Relaxed structures from a DFT study of interstitial O at the coincidence interface of Si-terminated CoSi2(111) with Ru(0001)

They can include metastable forms and reference structures, such as a clean host or a free molecule. Learned potentials proposed many of the starting structures, and made any amorphous part.

A periodic cell (Co35ORu52Si70), relaxed in r2SCAN with the first 34 atoms held:
158
Lattice="9.3964 3.255 0 -7.5171 6.51 0 5.6379 -1.085 23.7908" pbc="T T T"
Ru 3.912 2.855 18.976
Ru 2.38 4.944 18.976
Ru 4.955 5.226 18.976
Ru 8.289 0.727 19.127
Ru 1.214 2.445 19.085
Ru 6.659 3.095 19.085
Ru 12.126 3.571 19.127
Ru 7.745 5.472 19.127
Ru 3.374 7.486 19.085
Ru 5.478 0.576 19.239
Ru -0.377 4.727 19.239
Ru 6.146 7.722 19.239
Ru 9.387 3.257 19.702
Si 7.393 1.989 21.032
Si 11.482 2.164 21.032
Si -1.889 5.427 21.043
Si 9.285 5.617 21.032
Si 3.792 1.95 21.06
Si 1.656 5.5 21.06
Si 5.798 5.575 21.06
Co 3.749 4.342 21.362
Co 9.461 1.158 21.522
Co 7.531 4.242 21.522
Co 11.167 4.371 21.522
Co 5.596 1.034 21.928
Co -0.04 4.396 21.928
Co 5.69 7.596 21.928
Si 1.897 3.27 22.482
Si 5.603 3.274 22.482
Si 9.387 3.257 22.494
Si 3.747 6.482 22.482
Si 7.528 0.05 22.628
Si 13.093 3.25 22.628
Si 7.539 6.47 22.628
Si -1.88 5.434 0.118
Si 3.779 2.192 0.167
Si 1.882 5.411 0.165
Si 5.617 5.448 0.165
Si 0.003 2.184 0.359
Si -5.636 5.442 0.36
Si 0.002 8.689 0.36
Co -3.715 4.341 0.963
Co -0.007 4.398 0.963
Co 3.761 4.352 0.954
Co -1.91 7.569 0.967
Co 1.922 1.124 1.074
Co 7.479 4.374 1.065
Co 1.883 7.56 1.069
Si 5.609 3.241 1.762
Si -1.859 3.296 1.782
Si 1.879 3.307 1.776
Si 9.399 3.268 1.804
Si -3.742 6.496 1.804
Si -0.024 6.522 1.803
Si 3.795 6.506 1.766
Si -3.744 4.367 3.285
Si 0.03 4.373 3.286
Si 3.77 4.356 3.272
Si 7.531 4.371 3.338
Si -1.867 7.603 3.294
Si 1.884 7.617 3.347
Si 1.902 1.111 3.353
Co 5.64 3.263 4.045
Co -1.852 3.31 4.061
Co 1.909 3.288 4.071
Co 9.407 3.281 4.084
Co -3.738 6.53 4.101
Co 0.014 6.523 4.096
Co 3.763 6.52 4.053
Si 5.66 5.446 4.742
Si 0.022 2.204 4.805
Si 7.524 2.187 4.812
Si 3.771 8.695 4.805
Si 3.781 2.193 4.872
Si 1.896 5.445 4.878
Si -1.86 5.466 4.874
Si 5.668 3.322 6.334
Si -1.78 3.364 6.329
Si 3.78 6.521 6.342
Si 1.916 3.278 6.353
Si 9.42 3.278 6.356
Si 0.04 6.503 6.384
Si -3.709 6.575 6.386
Co 5.757 5.55 6.995
Co 0.038 2.248 7.098
Co 7.49 2.163 7.1
Co 3.818 8.682 7.091
Co 3.812 2.248 7.225
Co 1.918 5.398 7.24
Co -1.846 5.485 7.215
Si 1.904 1.109 7.815
Si 3.852 4.415 7.751
Si 7.552 4.351 7.765
Si 1.903 7.615 7.812
Si 5.689 7.644 7.938
Si 5.613 1.114 8.033
Si 0.009 4.394 8.016
Si 7.481 2.104 9.33
Si -0.039 2.265 9.328
O 4.45 4.807 9.313
Si 5.94 5.588 9.288
Si 3.829 8.627 9.322
Si 3.657 2.14 9.527
Si -1.886 5.457 9.479
Si 1.821 5.361 9.561
Co 1.708 1.002 10.034
Co 7.601 4.265 10.017
Co 1.898 7.634 10.04
Co 5.521 1.017 10.481
Co -0.1 4.429 10.498
Co 5.761 7.562 10.464
Co 3.499 4.164 10.818
Si 3.485 0.013 10.964
Si 1.593 2.994 11.011
Si 9.364 3.195 11.028
Si 7.614 6.246 11.033
Si 0.088 6.688 10.96
Si 6.039 3.118 11.084
Si 3.683 6.899 11.088
Ru -1.906 5.421 12.349
Ru 7.861 3.967 12.748
Ru 1.348 0.956 12.752
Ru 2.012 8.079 12.771
Ru 4.109 1.189 12.923
Ru 6.725 1.407 12.88
Ru -0.258 3.215 12.892
Ru 0.823 5.586 12.923
Ru 6.242 6.232 12.924
Ru 4.781 8.39 12.885
Ru 5.096 3.736 13.04
Ru 2.522 3.44 13.066
Ru 3.569 5.804 13.051
Ru 2.728 0.242 14.933
Ru 6.696 3.002 14.949
Ru 9.378 3.247 14.884
Ru 7.786 5.514 14.931
Ru 0.699 7.254 14.934
Ru 5.496 0.449 14.969
Ru 1.097 2.431 14.969
Ru 3.913 2.691 15.046
Ru -0.504 4.761 14.971
Ru 5.075 5.301 15.047
Ru 3.423 7.563 14.959
Ru 6.232 7.803 14.968
Ru 2.223 5.004 15.05
Ru 9.501 1.718 17.05
Ru 2.407 3.368 16.975
Ru 5.252 3.666 16.974
Ru 7.987 3.918 17.042
Ru 3.57 5.98 16.975
Ru 4.069 1.114 17.065
Ru 6.789 1.42 17.085
Ru -0.311 3.164 17.088
Ru 10.646 4.12 17.056
Ru -1.894 5.425 17.133
Ru 0.785 5.673 17.065
Ru 6.371 6.233 17.064
Ru 4.752 8.439 17.086

A periodic cell (Co35ORu52Si70), relaxed in r2SCAN with the first 34 atoms held:
158
Lattice="9.3964 3.255 0 -7.5171 6.51 0 5.6379 -1.085 23.7908" pbc="T T T"
Ru 3.912 2.855 18.976
Ru 2.38 4.944 18.976
Ru 4.955 5.226 18.976
Ru 8.289 0.727 19.127
Ru 1.214 2.445 19.085
Ru 6.659 3.095 19.085
Ru 12.126 3.571 19.127
Ru 7.745 5.472 19.127
Ru 3.374 7.486 19.085
Ru 5.478 0.576 19.239
Ru -0.377 4.727 19.239
Ru 6.146 7.722 19.239
Ru 9.387 3.257 19.702
Si 7.393 1.989 21.032
Si 11.482 2.164 21.032
Si -1.889 5.427 21.043
Si 9.285 5.617 21.032
Si 3.792 1.95 21.06
Si 1.656 5.5 21.06
Si 5.798 5.575 21.06
Co 3.749 4.342 21.362
Co 9.461 1.158 21.522
Co 7.531 4.242 21.522
Co 11.167 4.371 21.522
Co 5.596 1.034 21.928
Co -0.04 4.396 21.928
Co 5.69 7.596 21.928
Si 1.897 3.27 22.482
Si 5.603 3.274 22.482
Si 9.387 3.257 22.494
Si 3.747 6.482 22.482
Si 7.528 0.05 22.628
Si 13.093 3.25 22.628
Si 7.539 6.47 22.628
Si -1.881 5.425 0.119
Si 3.78 2.182 0.165
Si 1.879 5.402 0.166
Si 5.616 5.438 0.167
Si 0.001 2.173 0.361
Si -5.635 5.429 0.36
Si 0.003 8.677 0.361
Co -3.714 4.328 0.964
Co 3.758 4.338 0.952
Co -0.012 4.386 0.966
Co -1.909 7.559 0.967
Co 1.925 1.113 1.072
Co 7.476 4.362 1.067
Co 1.883 7.546 1.068
Si 5.607 3.23 1.767
Si -1.863 3.28 1.796
Si 1.877 3.295 1.773
Si 9.4 3.254 1.798
Si -3.741 6.482 1.804
Si -0.024 6.507 1.808
Si 3.796 6.49 1.769
Si 1.907 1.082 3.349
Si -3.74 4.336 3.289
Si 0.02 4.346 3.292
Si 3.774 4.334 3.272
Si 7.529 4.35 3.343
Si -1.863 7.587 3.294
Si 1.888 7.584 3.344
Co -1.863 3.274 4.083
Co 1.905 3.261 4.063
Co 5.642 3.252 4.052
Co 9.409 3.252 4.071
Co -3.723 6.5 4.099
Co 0.01 6.497 4.104
Co 3.776 6.489 4.055
Si 0.019 2.175 4.799
Si 7.522 2.166 4.805
Si 5.659 5.422 4.833
Si 3.776 8.666 4.783
Si 3.78 2.168 4.857
Si -1.855 5.421 4.89
Si 1.9 5.415 4.867
Si 9.424 3.248 6.333
Si 5.658 3.27 6.336
Si 3.782 6.47 6.338
Si -1.856 3.278 6.362
Si 1.934 3.26 6.354
Si -3.688 6.516 6.374
Si 0.037 6.468 6.385
Co 7.511 2.145 7.094
Co 0.035 2.223 7.079
Co 3.846 8.636 7.054
Co 3.823 2.195 7.198
Co -1.832 5.415 7.239
Co 1.927 5.382 7.214
Co 5.663 5.447 7.151
Si 1.881 1.06 7.75
Si 7.542 4.341 7.771
Si 1.913 7.589 7.77
Si 3.828 4.387 7.898
Si 5.662 1.053 7.96
Si 0.059 4.377 8.025
Si 5.731 7.554 7.98
Si 7.395 2.104 9.333
Si -0.053 2.272 9.301
Si 3.933 8.522 9.273
Si 3.666 1.807 9.363
Si -1.84 5.4 9.524
Si 5.649 5.392 9.462
Si 1.943 5.566 9.507
Co 1.554 0.777 9.962
Co 7.603 4.261 9.998
Co 1.9 7.847 9.988
O 2.954 3.105 10.137
Co 5.504 1.008 10.456
Co 0.053 4.455 10.487
Co 5.752 7.535 10.461
Co 3.857 4.651 10.732
Si 3.418 -0.005 11.003
Si 1.525 2.778 11.047
Si 5.917 3.194 10.983
Si 7.638 6.294 10.968
Si 0.164 6.745 10.967
Si 3.62 6.906 11.034
Si 9.266 3.244 11.189
Ru -1.889 5.432 12.275
Ru 1.381 0.96 12.746
Ru 7.771 3.999 12.777
Ru 2.01 8.05 12.775
Ru 4.117 1.208 12.908
Ru 6.711 1.431 12.87
Ru -0.28 3.224 12.888
Ru 0.824 5.596 12.931
Ru 6.286 6.247 12.925
Ru 4.78 8.363 12.881
Ru 2.51 3.487 13.021
Ru 5.099 3.751 13.035
Ru 3.576 5.844 13.06
Ru 2.744 0.243 14.932
Ru 1.116 2.449 14.947
Ru 9.368 3.259 14.901
Ru 7.795 5.524 14.94
Ru 0.691 7.267 14.935
Ru 5.501 0.454 14.965
Ru 3.897 2.706 15.024
Ru 6.69 3.001 14.957
Ru -0.504 4.768 14.983
Ru 2.23 5.016 15.044
Ru 5.08 5.313 15.042
Ru 3.423 7.583 14.968
Ru 6.235 7.814 14.971
Ru 2.41 3.374 16.974
Ru 5.243 3.669 16.969
Ru 7.986 3.925 17.05
Ru 10.653 4.132 17.049
Ru 3.573 5.987 16.974
Ru 4.068 1.123 17.06
Ru 6.787 1.421 17.089
Ru 9.498 1.724 17.053
Ru -0.305 3.165 17.09
Ru -1.897 5.431 17.134
Ru 0.789 5.676 17.065
Ru 6.375 6.239 17.062
Ru 4.754 8.442 17.091

A periodic cell (Co35ORu52Si70), relaxed in r2SCAN with the first 34 atoms held:
158
Lattice="9.3964 3.255 0 -7.5171 6.51 0 5.6379 -1.085 23.7908" pbc="T T T"
Ru 3.912 2.855 18.976
Ru 2.38 4.944 18.976
Ru 4.955 5.226 18.976
Ru 8.289 0.727 19.127
Ru 1.214 2.445 19.085
Ru 6.659 3.095 19.085
Ru 12.126 3.571 19.127
Ru 7.745 5.472 19.127
Ru 3.374 7.486 19.085
Ru 5.478 0.576 19.239
Ru -0.377 4.727 19.239
Ru 6.146 7.722 19.239
Ru 9.387 3.257 19.702
Si 7.393 1.989 21.032
Si 11.482 2.164 21.032
Si -1.889 5.427 21.043
Si 9.285 5.617 21.032
Si 3.792 1.95 21.06
Si 1.656 5.5 21.06
Si 5.798 5.575 21.06
Co 3.749 4.342 21.362
Co 9.461 1.158 21.522
Co 7.531 4.242 21.522
Co 11.167 4.371 21.522
Co 5.596 1.034 21.928
Co -0.04 4.396 21.928
Co 5.69 7.596 21.928
Si 1.897 3.27 22.482
Si 5.603 3.274 22.482
Si 9.387 3.257 22.494
Si 3.747 6.482 22.482
Si 7.528 0.05 22.628
Si 13.093 3.25 22.628
Si 7.539 6.47 22.628
Si -1.9 5.428 0.12
Si 3.758 2.182 0.167
Si 1.858 5.403 0.166
Si 5.596 5.438 0.166
Si -0.029 2.175 0.36
Si -5.664 5.433 0.361
Si -0.023 8.681 0.359
Co -3.741 4.331 0.963
Co 3.733 4.336 0.953
Co -0.037 4.387 0.972
Co -1.932 7.564 0.968
Co 1.889 1.115 1.066
Co 7.449 4.364 1.074
Co 1.852 7.55 1.066
Si 5.578 3.232 1.775
Si -1.892 3.282 1.799
Si 1.845 3.294 1.777
Si 9.365 3.258 1.803
Si -3.769 6.49 1.788
Si -0.056 6.511 1.808
Si 3.766 6.489 1.757
Si 1.846 1.105 3.335
Si -3.786 4.336 3.281
Si -0.044 4.348 3.301
Si 3.715 4.329 3.272
Si 7.464 4.355 3.349
Si -1.914 7.602 3.293
Si 1.817 7.582 3.335
Co 3.714 6.48 4.038
Co -1.931 3.271 4.096
Co 1.843 3.267 4.074
Co 5.58 3.261 4.068
Co 9.349 3.257 4.085
Co -3.776 6.521 4.075
Co -0.051 6.5 4.108
Si 3.736 8.658 4.647
Si -0.044 2.189 4.813
Si 7.447 2.167 4.82
Si 3.714 2.183 4.868
Si -1.925 5.433 4.883
Si 1.828 5.416 4.871
Si 5.579 5.424 4.862
Si 9.191 3.331 6.347
Si 3.649 6.499 6.332
Si -1.956 3.269 6.373
Si 1.843 3.271 6.365
Si 5.54 3.301 6.363
Si -0.06 6.466 6.395
Si -3.807 6.569 6.36
Co 3.575 8.755 6.854
Co 7.351 2.139 7.114
Co -0.092 2.255 7.109
Co 3.728 2.211 7.226
Co -1.942 5.424 7.228
Co 1.842 5.382 7.227
Co 5.526 5.455 7.209
Si 5.511 7.64 7.56
Si 1.792 1.117 7.764
Si 7.425 4.348 7.846
Si 1.787 7.603 7.774
Si -0.052 4.379 8.028
Si 5.519 1.044 8.053
Si 3.714 4.35 8.087
O 4.977 8.078 9.093
Si 3.464 8.844 9.139
Si -0.084 2.228 9.35
Si 7.416 2.07 9.357
Si 3.708 2.189 9.517
Si -1.853 5.383 9.53
Si 1.882 5.396 9.523
Si 5.617 5.366 9.534
Co 1.747 1.088 10.021
Co 1.857 7.638 10.042
Co 7.538 4.216 10.067
Co 5.473 0.959 10.499
Co -0.035 4.419 10.507
Co 3.745 4.343 10.638
Co 5.82 7.494 10.679
Si 5.809 3.14 10.937
Si 1.694 3.08 10.95
Si 9.387 3.234 10.991
Si 7.636 6.227 11.01
Si 0.058 6.667 10.964
Si 3.642 6.788 11.015
Si 3.397 0.067 11.079
Ru -1.86 5.431 12.416
Ru 1.384 0.971 12.738
Ru 7.878 3.967 12.757
Ru 2.026 8.089 12.761
Ru 4.159 1.225 12.947
Ru 6.738 1.439 12.878
Ru -0.231 3.212 12.886
Ru 0.855 5.593 12.92
Ru 4.773 8.354 12.898
Ru 2.556 3.459 13.026
Ru 5.138 3.746 13.028
Ru 6.306 6.244 12.959
Ru 3.598 5.813 13.05
Ru 2.753 0.247 14.934
Ru 1.134 2.444 14.945
Ru 6.719 3.009 14.948
Ru 9.401 3.258 14.87
Ru 7.819 5.515 14.941
Ru 0.714 7.262 14.925
Ru 5.523 0.454 14.972
Ru 3.929 2.716 15.042
Ru -0.483 4.764 14.961
Ru 2.245 5.008 15.043
Ru 5.098 5.307 15.05
Ru 3.429 7.565 14.958
Ru 6.245 7.813 14.983
Ru 9.509 1.724 17.047
Ru 2.416 3.373 16.975
Ru 5.264 3.67 16.974
Ru 8.004 3.918 17.046
Ru 10.662 4.13 17.044
Ru 3.579 5.983 16.974
Ru 4.078 1.121 17.061
Ru 6.8 1.425 17.084
Ru -0.294 3.166 17.084
Ru -1.882 5.429 17.138
Ru 0.796 5.675 17.062
Ru 6.383 6.239 17.065
Ru 4.757 8.442 17.087

A periodic cell (Co35ORu52Si70), relaxed in r2SCAN with the first 34 atoms held:
158
Lattice="9.3964 3.255 0 -7.5171 6.51 0 5.6379 -1.085 23.7908" pbc="T T T"
Ru 3.912 2.855 18.976
Ru 2.38 4.944 18.976
Ru 4.955 5.226 18.976
Ru 8.289 0.727 19.127
Ru 1.214 2.445 19.085
Ru 6.659 3.095 19.085
Ru 12.126 3.571 19.127
Ru 7.745 5.472 19.127
Ru 3.374 7.486 19.085
Ru 5.478 0.576 19.239
Ru -0.377 4.727 19.239
Ru 6.146 7.722 19.239
Ru 9.387 3.257 19.702
Si 7.393 1.989 21.032
Si 11.482 2.164 21.032
Si -1.889 5.427 21.043
Si 9.285 5.617 21.032
Si 3.792 1.95 21.06
Si 1.656 5.5 21.06
Si 5.798 5.575 21.06
Co 3.749 4.342 21.362
Co 9.461 1.158 21.522
Co 7.531 4.242 21.522
Co 11.167 4.371 21.522
Co 5.596 1.034 21.928
Co -0.04 4.396 21.928
Co 5.69 7.596 21.928
Si 1.897 3.27 22.482
Si 5.603 3.274 22.482
Si 9.387 3.257 22.494
Si 3.747 6.482 22.482
Si 7.528 0.05 22.628
Si 13.093 3.25 22.628
Si 7.539 6.47 22.628
Si -1.886 5.422 0.118
Si 3.773 2.18 0.167
Si 1.875 5.4 0.166
Si 5.609 5.434 0.166
Si -0.008 2.167 0.36
Si -5.644 5.426 0.359
Si -0.003 8.675 0.36
Co -3.722 4.323 0.962
Co 3.752 4.335 0.955
Co -0.017 4.382 0.962
Co -1.916 7.555 0.964
Co 1.913 1.107 1.07
Co 7.468 4.356 1.068
Co 1.877 7.544 1.07
Si 5.6 3.223 1.767
Si 9.391 3.249 1.807
Si -1.869 3.276 1.783
Si 1.869 3.288 1.774
Si -3.75 6.477 1.79
Si -0.033 6.504 1.796
Si 3.788 6.487 1.772
Si 1.881 1.079 3.348
Si -3.762 4.326 3.288
Si 0.005 4.336 3.287
Si 3.76 4.328 3.277
Si 7.516 4.333 3.346
Si -1.88 7.58 3.291
Si 1.879 7.581 3.348
Co 5.629 3.242 4.053
Co 9.396 3.242 4.087
Co -1.879 3.257 4.062
Co 1.888 3.256 4.065
Co -3.754 6.494 4.074
Co 0.001 6.492 4.084
Co 3.755 6.484 4.064
Si -0.003 2.166 4.804
Si 3.761 2.152 4.843
Si 7.51 2.152 4.819
Si -1.877 5.417 4.842
Si 5.639 5.414 4.829
Si 3.764 8.659 4.811
Si 1.878 5.408 4.872
Si 1.897 3.23 6.345
Si 5.644 3.246 6.332
Si -1.898 3.268 6.336
Si 9.401 3.23 6.359
Si -3.732 6.506 6.354
Si 0.025 6.463 6.368
Si 3.744 6.476 6.35
Co 7.484 2.113 7.113
Co -0.015 2.205 7.087
Co -1.86 5.423 7.146
Co 3.802 8.633 7.099
Co 3.789 2.151 7.173
Co 1.891 5.36 7.229
Co 5.621 5.418 7.152
Si 1.863 1.072 7.8
Si 3.75 4.281 7.817
Si 7.533 4.283 7.782
Si 1.895 7.57 7.848
Si 5.684 7.624 7.949
Si 5.61 1.067 7.992
Si -0.014 4.339 7.989
Si -0.09 2.203 9.322
Si 5.92 5.596 9.331
Si 3.813 8.679 9.332
Si 7.504 2.078 9.351
Si -1.837 5.47 9.36
Si 3.703 2.196 9.49
Si 1.795 5.328 9.533
Co 1.72 1.06 10.013
Co 7.508 4.235 10.037
O 4.409 5.61 10.027
Co 1.927 7.598 10.091
Co 5.516 0.946 10.483
Co -0.149 4.437 10.496
Co 5.932 7.752 10.516
Co 3.508 4.146 10.793
Si 3.42 0.1 11.004
Si 1.544 3.015 11.012
Si 5.853 3.094 10.978
Si 9.356 3.218 10.965
Si 7.614 6.207 11.043
Si 0.094 6.69 10.972
Si 3.822 6.9 11.018
Ru 1.357 0.958 12.726
Ru 7.864 3.973 12.743
Ru -1.884 5.441 12.704
Ru 2.012 8.117 12.779
Ru 4.13 1.219 12.94
Ru 6.727 1.436 12.88
Ru -0.259 3.22 12.893
Ru 0.841 5.595 12.92
Ru 6.254 6.254 12.939
Ru 4.784 8.389 12.886
Ru 2.534 3.447 13.05
Ru 5.103 3.743 13.029
Ru 3.565 5.849 13.033
Ru 2.732 0.259 14.939
Ru 6.701 3.016 14.946
Ru 9.382 3.263 14.871
Ru 7.792 5.513 14.939
Ru 0.711 7.267 14.932
Ru 5.508 0.468 14.969
Ru 1.107 2.441 14.958
Ru 3.919 2.711 15.045
Ru -0.49 4.765 14.964
Ru 2.232 5.009 15.046
Ru 5.067 5.314 15.035
Ru 3.424 7.573 14.957
Ru 6.232 7.817 14.972
Ru 2.408 3.373 16.975
Ru 5.256 3.676 16.973
Ru 7.991 3.922 17.045
Ru 3.572 5.985 16.974
Ru 4.07 1.123 17.062
Ru 6.792 1.43 17.081
Ru 9.503 1.727 17.051
Ru -0.304 3.167 17.083
Ru 10.649 4.129 17.053
Ru -1.887 5.43 17.143
Ru 0.792 5.678 17.061
Ru 6.371 6.237 17.059
Ru 4.75 8.444 17.084

A periodic cell (Co35ORu52Si70), relaxed in r2SCAN with the first 34 atoms held:
158
Lattice="9.3964 3.255 0 -7.5171 6.51 0 5.6379 -1.085 23.7908" pbc="T T T"
Ru 3.912 2.855 18.976
Ru 2.38 4.944 18.976
Ru 4.955 5.226 18.976
Ru 8.289 0.727 19.127
Ru 1.214 2.445 19.085
Ru 6.659 3.095 19.085
Ru 12.126 3.571 19.127
Ru 7.745 5.472 19.127
Ru 3.374 7.486 19.085
Ru 5.478 0.576 19.239
Ru -0.377 4.727 19.239
Ru 6.146 7.722 19.239
Ru 9.387 3.257 19.702
Si 7.393 1.989 21.032
Si 11.482 2.164 21.032
Si -1.889 5.427 21.043
Si 9.285 5.617 21.032
Si 3.792 1.95 21.06
Si 1.656 5.5 21.06
Si 5.798 5.575 21.06
Co 3.749 4.342 21.362
Co 9.461 1.158 21.522
Co 7.531 4.242 21.522
Co 11.167 4.371 21.522
Co 5.596 1.034 21.928
Co -0.04 4.396 21.928
Co 5.69 7.596 21.928
Si 1.897 3.27 22.482
Si 5.603 3.274 22.482
Si 9.387 3.257 22.494
Si 3.747 6.482 22.482
Si 7.528 0.05 22.628
Si 13.093 3.25 22.628
Si 7.539 6.47 22.628
Si -1.897 5.446 0.116
Si 3.763 2.202 0.163
Si 1.863 5.42 0.166
Si 5.602 5.453 0.166
Si -0.023 2.194 0.357
Si -5.656 5.451 0.36
Si -0.012 8.7 0.361
Co 3.74 4.36 0.95
Co -3.734 4.348 0.96
Co -0.037 4.41 0.962
Co -1.928 7.588 0.964
Co 1.897 1.135 1.062
Co 7.46 4.384 1.071
Co 1.865 7.569 1.07
Si -1.889 3.304 1.798
Si 1.849 3.32 1.754
Si 5.588 3.26 1.766
Si 9.376 3.28 1.804
Si -3.764 6.508 1.777
Si -0.049 6.537 1.795
Si 3.775 6.516 1.771
Si 1.851 1.135 3.333
Si -3.786 4.376 3.287
Si -0.042 4.398 3.284
Si 3.731 4.388 3.264
Si 7.491 4.399 3.348
Si -1.901 7.641 3.288
Si 1.85 7.637 3.347
Co 1.837 3.326 4.032
Co -1.915 3.318 4.089
Co 5.606 3.316 4.055
Co 9.372 3.302 4.085
Co -3.777 6.546 4.055
Co 3.734 6.539 4.063
Co -0.035 6.554 4.086
Si 3.719 2.222 4.743
Si -0.038 2.228 4.812
Si 7.481 2.223 4.812
Si 1.85 5.48 4.849
Si 3.74 8.715 4.803
Si -1.913 5.478 4.866
Si 5.61 5.484 4.864
Si 1.759 3.357 6.298
Si 5.591 3.362 6.346
Si -3.781 6.622 6.331
Si 3.727 6.558 6.347
Si 9.373 3.322 6.359
Si -1.954 3.353 6.377
Si 0.005 6.532 6.363
Co 3.634 2.353 6.994
Co 7.462 2.205 7.109
Co -0.076 2.287 7.108
Co 3.803 8.731 7.088
Co -1.907 5.527 7.2
Co 1.862 5.453 7.202
Co 5.578 5.512 7.215
Si 5.567 1.194 7.672
Si 1.826 1.161 7.776
Si 7.471 4.393 7.839
Si 1.898 7.663 7.796
Si -0.02 4.428 7.998
Si 3.742 4.441 7.999
Si 5.653 7.652 8.013
O 4.901 1.563 9.207
Si 7.657 2.196 9.311
Si -0.093 2.251 9.345
Si 3.453 2.431 9.329
Si 3.845 8.765 9.329
Si -1.843 5.408 9.426
Si 1.903 5.456 9.507
Si 5.59 5.455 9.512
Co 1.769 1.168 10.029
Co 1.997 7.695 10.028
Co 7.5 4.307 10.086
Co -0.056 4.513 10.507
Co 5.781 7.669 10.482
Co 3.731 4.365 10.601
Co 5.618 0.764 10.764
Si 9.394 3.275 10.94
Si 3.772 6.774 10.941
Si 1.623 3.148 10.991
Si 7.611 6.353 10.966
Si 0.258 6.773 11.001
Si 3.363 0.067 11.097
Si 6.062 3.012 11.112
Ru 1.372 0.943 12.739
Ru -1.869 5.393 12.716
Ru 2.02 8.084 12.73
Ru 7.896 3.94 12.765
Ru 6.767 1.387 12.946
Ru -0.259 3.203 12.885
Ru 0.855 5.56 12.936
Ru 6.294 6.221 12.915
Ru 4.77 8.335 12.898
Ru 4.147 1.189 12.972
Ru 2.561 3.446 13.029
Ru 5.107 3.719 13.024
Ru 3.596 5.81 13.008
Ru 2.74 0.231 14.943
Ru 1.127 2.434 14.944
Ru 9.398 3.239 14.871
Ru 7.804 5.496 14.927
Ru 3.424 7.548 14.949
Ru 5.513 0.439 15.005
Ru 3.929 2.695 15.049
Ru 6.708 3.003 14.959
Ru -0.479 4.743 14.974
Ru 2.258 4.998 15.036
Ru 5.087 5.301 15.031
Ru 0.735 7.245 14.955
Ru 6.237 7.787 14.964
Ru 2.413 3.367 16.974
Ru 5.258 3.67 16.976
Ru 10.657 4.124 17.049
Ru 3.582 5.977 16.973
Ru 4.072 1.115 17.069
Ru 6.8 1.42 17.087
Ru 9.513 1.718 17.052
Ru -0.296 3.154 17.079
Ru 8.003 3.914 17.051
Ru -1.886 5.412 17.149
Ru 0.803 5.663 17.063
Ru 6.377 6.226 17.058
Ru 4.754 8.429 17.085
